Relaxed surfaces of ZnCa2Se3Ba6O18 (P-3m1)

Miller indices refer to the conventional cell with roughly a = 5.7 Å, c = 14.1 Å. A slab's termination, or an adsorbate's site, needn't be the most stable one. Unless it was free, the lattice is the bulk crystal's, which may come from another functional.

A (01-13) slab (18 Ba, 6 Ca, 54 O, 9 Se and 3 Zn atoms), relaxed in r2SCAN with the first 34 atoms held:
90
Lattice="5.7429 0 0 -2.8715 20.534 0 0 0 25.807" pbc="T T F"
Se 2.871 2.785 11.073
O 1.553 1.497 11.327
O 4.19 1.497 11.327
Ba 2.871 11.681 11.317
O 0 11.72 11.537
Zn 0 0 11.606
O 2.871 8.814 11.675
Ba 0 8.853 11.895
O -1.319 19.037 11.885
O 1.319 19.037 11.885
Se 0 17.749 12.139
O -1.274 16.501 12.388
O 1.274 16.501 12.388
Ba 2.871 5.978 12.522
O 0 6.044 12.725
Ca 2.871 14.914 12.724
O 2.871 3.157 12.896
Ba 0 3.177 13.072
O -1.281 13.332 13.06
O 1.281 13.332 13.06
Se 0 12.074 13.314
Ba 2.871 0.437 13.557
O -1.281 10.816 13.568
O 1.281 10.816 13.568
O 0 0.457 13.732
Ca 2.871 9.234 13.905
O 0 18.104 13.904
Ba 2.871 18.17 14.107
O 1.274 7.647 14.241
O 4.469 7.647 14.241
Se 0 6.399 14.49
O 1.319 5.111 14.744
O 4.424 5.111 14.744
Ba 0 15.295 14.734
O -0.766 18.229 7.788
O 0.766 18.229 7.788
Ba 0 7.84 8.021
Zn 0 16.467 8.125
O 0 5.372 8.243
O 2.871 7.963 8.152
O -1.623 15.391 8.489
O 1.623 15.391 8.489
Ba 2.871 5.203 8.579
Se 2.871 14.162 8.936
O -1.624 12.921 9.012
O 1.624 12.921 9.012
Ba 0 2.235 9.212
Ca 0 11.347 9.21
O 2.871 2.463 9.302
O 1.545 9.679 9.645
O 4.198 9.679 9.645
Ba 0 20.071 9.586
O 2.871 20.3 9.688
Ba 2.871 17.685 9.752
Se 2.871 8.45 9.85
O 1.591 7.178 10.214
O 4.152 7.178 10.214
Ca 0 5.577 10.446
O 0 17.378 10.387
O 2.871 14.5 10.612
Ba 0 14.629 10.689
O 1.6 4.048 10.853
O 4.143 4.048 10.853
O 2.871 15.257 14.888
Zn 2.871 3.506 14.954
O 0 12.416 15.159
Ba 2.871 12.543 15.248
O 1.31 2.095 15.289
O 4.433 2.095 15.289
Se 0 0.762 15.582
Ba 0 9.559 15.784
O -1.55 20.102 15.833
O 1.55 20.102 15.833
Ca 0 18.459 16.132
O 0 6.764 16.286
Ba 2.871 6.448 16.376
O 2.871 9.419 16.402
O -1.632 16.864 16.516
O 1.632 16.864 16.516
Se 2.871 15.653 16.551
Ba 0 3.89 16.794
O 2.871 3.925 16.93
O -1.651 14.453 17.02
O 1.651 14.453 17.02
O 0 1.25 17.306
Ba 2.871 1.351 17.321
Ca 0 13.056 17.408
O -1.53 11.266 17.65
O 1.53 11.266 17.65
Se 2.871 10.282 17.903

A (01-12) slab (18 Ba, 6 Ca, 54 O, 9 Se and 3 Zn atoms), relaxed in r2SCAN with the first 30 atoms held:
90
Lattice="5.7429 0 0 0 17.2617 0 0 0 26.2547" pbc="T T F"
O 2.871 8.626 12.006
O 2.871 14.425 11.965
O 2.871 2.839 12.083
Ba 2.871 0.042 12.192
Ba 0 8.621 12.229
Ba 2.871 11.507 12.222
Ba 0 14.449 12.176
Ba 0 2.824 12.259
Ba 2.871 5.679 12.275
O 0 0.027 12.368
O 0 11.502 12.445
O 0 5.702 12.487
Se 0 0.03 14.229
O 1.319 1.343 14.235
O 4.424 1.343 14.235
Ca 2.871 14.398 14.241
O 1.274 16.02 14.226
O 4.469 16.02 14.226
Zn 2.871 2.866 14.258
O 1.319 4.389 14.281
O 4.424 4.389 14.281
Se 0 5.702 14.287
O 1.274 6.974 14.29
O 4.469 6.974 14.29
Ca 2.871 8.596 14.275
O 1.281 10.214 14.258
O 4.462 10.214 14.258
Se 0 11.497 14.258
O 1.281 12.78 14.258
O 4.462 12.78 14.258
O 0 5.634 7.933
O 0 11.381 7.899
O 0 0.005 8.173
Ba 2.871 5.731 8.227
Ba 0 8.671 8.206
Ba 2.871 11.503 8.199
Ba 2.871 0.031 8.332
Ba 0 2.867 8.289
O 2.871 8.626 8.345
O 2.871 14.449 8.328
Ba 0 14.511 8.268
O 2.871 2.858 8.389
Zn 0 0.042 10.113
Ca 0 5.743 10.148
Ca 0 11.522 10.116
O 1.594 13.147 10.135
O 4.149 13.147 10.135
O 1.572 1.558 10.203
O 4.171 1.558 10.203
Se 2.871 2.857 10.211
O 1.602 4.128 10.218
O 4.141 4.128 10.218
O 1.595 7.345 10.172
O 4.148 7.345 10.172
Se 2.871 8.621 10.171
O 1.596 9.904 10.174
O 4.147 9.904 10.174
Se 2.871 14.425 10.152
O 1.565 15.725 10.163
O 4.178 15.725 10.163
O 0 0.026 16.085
O 0 11.492 16.141
O 0 5.707 16.173
Ba 2.871 0.039 16.301
Ba 0 2.868 16.271
O 2.871 2.856 16.292
Ba 2.871 5.716 16.316
Ba 0 8.59 16.399
O 2.871 8.614 16.441
Ba 2.871 11.477 16.374
Ba 0 14.374 16.359
O 2.871 14.384 16.42
Se 2.871 2.925 18.045
Se 2.871 14.391 18.14
O 1.61 4.184 18.192
O 4.133 4.184 18.192
Zn 0 5.683 18.182
Se 2.871 8.524 18.159
O 1.638 1.696 18.283
O 4.105 1.696 18.283
O 1.6 7.258 18.258
O 4.143 7.258 18.258
O 1.633 13.145 18.34
O 4.11 13.145 18.34
O 1.631 15.63 18.332
O 4.112 15.63 18.332
O 1.63 9.761 18.394
O 4.113 9.761 18.394
Ca 0 0.037 18.506
Ca 0 11.461 18.556

A (01-11) slab (18 Ba, 6 Ca, 54 O, 9 Se and 3 Zn atoms), relaxed in r2SCAN with the first 34 atoms held:
90
Lattice="5.7429 0 0 -2.8715 14.9586 0 0 0 29.4827" pbc="T T F"
O 1.319 0.194 12.155
O 4.424 0.194 12.155
Ba 0 7.743 12.202
Zn 2.871 1.654 12.591
O 1.319 3.113 13.027
O 4.424 3.113 13.027
Ba 2.871 10.523 12.98
O 0 10.457 13.193
Se 0 4.375 13.389
O 2.871 13.401 13.525
O 1.274 5.598 13.738
O 4.469 5.598 13.738
Ba 0 13.366 13.735
Ca 2.871 7.163 14.164
Ba 0 1.151 14.526
O -1.281 8.725 14.587
O 1.281 8.725 14.587
O 2.871 1.088 14.691
Se 0 9.96 14.936
O 0 3.872 15.181
Ba 2.871 3.81 15.346
O -1.281 11.194 15.285
O 1.281 11.194 15.285
Ca 2.871 12.756 15.708
Ba 0 6.553 16.137
O -1.274 14.321 16.134
O 1.274 14.321 16.134
O 2.871 6.518 16.347
Se 2.871 0.586 16.483
O 0 9.463 16.679
O 1.553 1.848 16.845
O 4.19 1.848 16.845
Ba 2.871 9.397 16.892
Zn 0 3.307 17.281
Zn 0 1.627 7.829
O 1.7 1.401 8.07
O 4.042 1.401 8.07
Ba 0 9.072 8.409
O 2.871 8.939 8.484
Se 2.871 2.742 8.808
O 0 11.598 8.837
O 1.554 3.863 9.005
O 4.189 3.863 9.005
Ba 2.871 11.605 9.154
Ca 0 5.52 9.412
O 1.547 7.097 9.792
O 4.196 7.097 9.792
Ba 0 14.304 9.751
Se 2.871 8.289 10.143
O 2.871 14.389 10.055
O 2.871 2.1 10.421
O -1.59 9.532 10.601
O 1.59 9.532 10.601
Ba 0 2.137 10.85
Ca 0 11.098 11.039
Ba 2.871 5.017 11.424
O -1.597 12.657 11.431
O 1.597 12.657 11.431
O 0 4.854 11.606
Se 2.871 13.881 11.785
O 2.871 7.722 11.903
O 1.534 4.772 17.706
O 4.209 4.772 17.706
Ba 0 12.162 17.728
O 2.871 12.151 17.933
Se 2.871 6.031 18.086
O 2.871 0.084 18.237
O 1.595 7.269 18.403
O 4.148 7.269 18.403
Ba 2.871 14.915 18.458
Ca 0 8.788 18.854
O 0 2.703 19.2
Ba 2.871 2.854 19.281
O -1.592 10.354 19.257
O 1.592 10.354 19.257
Se 2.871 11.607 19.717
O 2.871 5.571 19.791
Ba 0 5.523 20.133
O -1.539 12.785 20.053
O 1.539 12.785 20.053
Ca 0 14.453 20.489
Ba 2.871 8.282 20.731
O 1.218 0.994 20.782
O 4.525 0.994 20.782
Se 0 2.252 20.895
O 0 8.307 21.041
O 2.871 10.956 21.371
O 1.198 3.334 21.461
O 4.545 3.334 21.461
Ba 0 10.859 21.471
